Relaxed crystal structures

Hf2SiO6 (P312), relaxed in r2SCAN:
{"group": "P312", "cell": {"a": 4.986, "c": 4.503}, "sites": [["Hf", "1a", 0, 0, 0], ["Hf", "1d", "1/3", "2/3", 0.5], ["Si", "1e", "2/3", "1/3", 0], ["O", "6l", 0.3723, 0.0305, 0.228]]}

Hf2SiO6 (C2/c), relaxed in r2SCAN:
{"group": "C2/c", "cell": {"a": 5.575, "b": 14.719, "c": 6.08, "beta": 122.06}, "sites": [["Hf", "4e", 0, 0.0294, 0.25], ["Hf", "4e", 0.5, 0.1679, 0.25], ["Si", "4e", 0.5, 0.1771, 0.75], ["O", "8f", 0.1847, 0.066, 0.0385], ["O", "8f", 0.3317, 0.1164, 0.4878], ["O", "8f", 0.6891, 0.233, 0.6661]]}

Hf2SiO6 (P2/c), relaxed in r2SCAN:
{"group": "P2/c", "cell": {"a": 6.028, "b": 29.771, "c": 5.611, "beta": 122.59}, "sites": [["Hf", "2e", 0, 0.0284, 0.75], ["Hf", "2f", 0.5, 0.0677, 0.75], ["Hf", "2f", 0.5, 0.126, 0.25], ["Hf", "2e", 0, 0.1616, 0.25], ["Hf", "2e", 0, 0.2277, 0.75], ["Hf", "2f", 0.5, 0.308, 0.25], ["Hf", "2f", 0.5, 0.3844, 0.75], ["Hf", "2e", 0, 0.4615, 0.25], ["Si", "2f", 0.5, 0.2338, 0.75], ["Si", "2e", 0, 0.3067, 0.25], ["Si", "2e", 0, 0.3848, 0.75], ["Si", "2f", 0.5, 0.4614, 0.25], ["O", "4g", 0.2136, 0.0197, 0.5561], ["O", "4g", 0.7149, 0.0772, 0.5569], ["O", "4g", 0.2852, 0.1144, 0.437], ["O", "4g", 0.789, 0.1753, 0.4442], ["O", "4g", 0.2353, 0.204, 0.5772], ["O", "4g", 0.5878, 0.26, 0.562], ["O", "4g", 0.912, 0.2778, 0.4325], ["O", "4g", 0.2707, 0.3357, 0.4335], ["O", "4g", 0.7286, 0.3562, 0.5663], ["O", "4g", 0.0885, 0.4132, 0.5666], ["O", "4g", 0.4118, 0.4329, 0.4334], ["O", "4g", 0.7716, 0.49, 0.4338]]}

Hf2SiO6 (C2/c), relaxed in r2SCAN:
{"group": "C2/c", "cell": {"a": 4.768, "b": 14.906, "c": 6.972, "beta": 131}, "sites": [["Hf", "4e", 0, -0.0112, 0.25], ["Hf", "4e", 0.5, 0.1709, 0.25], ["Si", "4e", 0.5, 0.1659, 0.75], ["O", "8f", 0.1365, 0.0707, 0.0872], ["O", "8f", 0.4735, 0.0983, -0.0714], ["O", "8f", 0.8835, 0.227, 0.8953]]}

Hf2SiO6 (P-1), relaxed in r2SCAN:
{"group": "P-1", "cell": {"a": 5.368, "b": 5.706, "c": 9.286, "alpha": 56.8, "beta": 64.71, "gamma": 73.6}, "sites": [["Hf", "2i", 0.811, 0.1339, 0.3709], ["Hf", "2i", 0.5186, 0.0809, 0.7767], ["Si", "2i", 0.8596, 0.3685, 0.9075], ["O", "2i", 1.1913, 0.3876, 0.7943], ["O", "2i", 0.7897, 0.1991, 0.1282], ["O", "2i", 0.8935, 0.1799, 0.5613], ["O", "2i", 0.6848, 0.1862, 0.9012], ["O", "2i", 0.4334, 0.1748, 0.552], ["O", "2i", 0.2331, 0.301, 0.1746]]}

Hf2SiO6 (P-1), relaxed in r2SCAN:
{"group": "P-1", "cell": {"a": 5.41, "b": 5.47, "c": 28.067, "alpha": 92.82, "beta": 92.51, "gamma": 74.19}, "sites": [["Hf", "2i", 0.31, 0.8098, 0.0201], ["Hf", "2i", 0.1716, 0.6716, 0.1402], ["Hf", "2i", 0.7895, 0.2902, 0.1794], ["Hf", "2i", 0.6695, 0.1555, 0.3069], ["Hf", "2i", 0.2623, 0.7685, 0.3338], ["Hf", "2i", 0.2539, 0.2773, 0.4021], ["Hf", "2i", 0.7167, 0.6846, 0.4186], ["Hf", "2i", 0.7235, 0.2023, 0.4925], ["Si", "2i", 0.9294, 0.4286, 0.0603], ["Si", "2i", 0.553, 0.0533, 0.0993], ["Si", "2i", 0.4162, 0.9139, 0.2198], ["Si", "2i", 0.032, 0.5296, 0.2593], ["O", "2i", 0.1146, 0.6137, 0.0591], ["O", "2i", 0.3673, 0.8689, 0.1011], ["O", "2i", 0.9214, 0.4217, 0.118], ["O", "2i", 0.5607, 0.0594, 0.0416], ["O", "2i", 0.0283, 0.1581, 0.0314], ["O", "2i", 0.6574, 0.5274, 0.0315], ["O", "2i", 0.454, 0.3251, 0.1277], ["O", "2i", 0.826, 0.9547, 0.1278], ["O", "2i", 0.5982, 0.098, 0.2171], ["O", "2i", 0.8392, 0.3575, 0.2652], ["O", "2i", 0.4173, 0.904, 0.2777], ["O", "2i", 0.0392, 0.5338, 0.2018], ["O", "2i", 0.509, 0.6399, 0.1914], ["O", "2i", 0.1375, 0.0079, 0.1926], ["O", "2i", 0.9365, 0.8105, 0.2856], ["O", "2i", 0.308, 0.4274, 0.287], ["O", "2i", 0.0378, 0.6195, 0.378], ["O", "2i", 0.0243, 0.1155, 0.3536], ["O", "2i", 0.5423, 0.4602, 0.3644], ["O", "2i", 0.529, 0.9672, 0.3656], ["O", "2i", 0.9381, 0.3481, 0.4454], ["O", "2i", 0.9387, 0.8534, 0.466], ["O", "2i", 0.4454, 0.502, 0.4551], ["O", "2i", 0.4429, 0.0013, 0.4545]]}

Hf2SiO6 (C2/c), relaxed in r2SCAN:
{"group": "C2/c", "cell": {"a": 11.321, "b": 4.727, "c": 7.67, "beta": 114.38}, "sites": [["Hf", "8f", 0.1688, 0.492, 0.0672], ["Si", "4e", 0, 0.0443, 0.25], ["O", "8f", 0.2693, 0.8609, 0.1559], ["O", "8f", 0.9986, 0.2647, 0.0817], ["O", "8f", 0.1258, 0.8338, 0.3473]]}

Hf2SiO6 (P2/c), relaxed in r2SCAN:
{"group": "P2/c", "cell": {"a": 5.63, "b": 14.787, "c": 5.595, "beta": 114.66}, "sites": [["Hf", "2e", 0, 0.0615, 0.25], ["Hf", "2e", 0, 0.4237, 0.25], ["Hf", "2f", 0.5, 0.263, 0.25], ["Hf", "2f", 0.5, 0.8717, 0.25], ["Si", "2e", 0, 0.7264, 0.25], ["Si", "2f", 0.5, 0.5789, 0.25], ["O", "4g", 0.0865, 0.3272, 0.0251], ["O", "4g", 0.2184, 0.0322, 0.6484], ["O", "4g", 0.2302, 0.4793, 0.6628], ["O", "4g", 0.2632, 0.2134, 0.8428], ["O", "4g", 0.2886, 0.1592, 0.3479], ["O", "4g", 0.413, 0.3629, 0.4794]]}
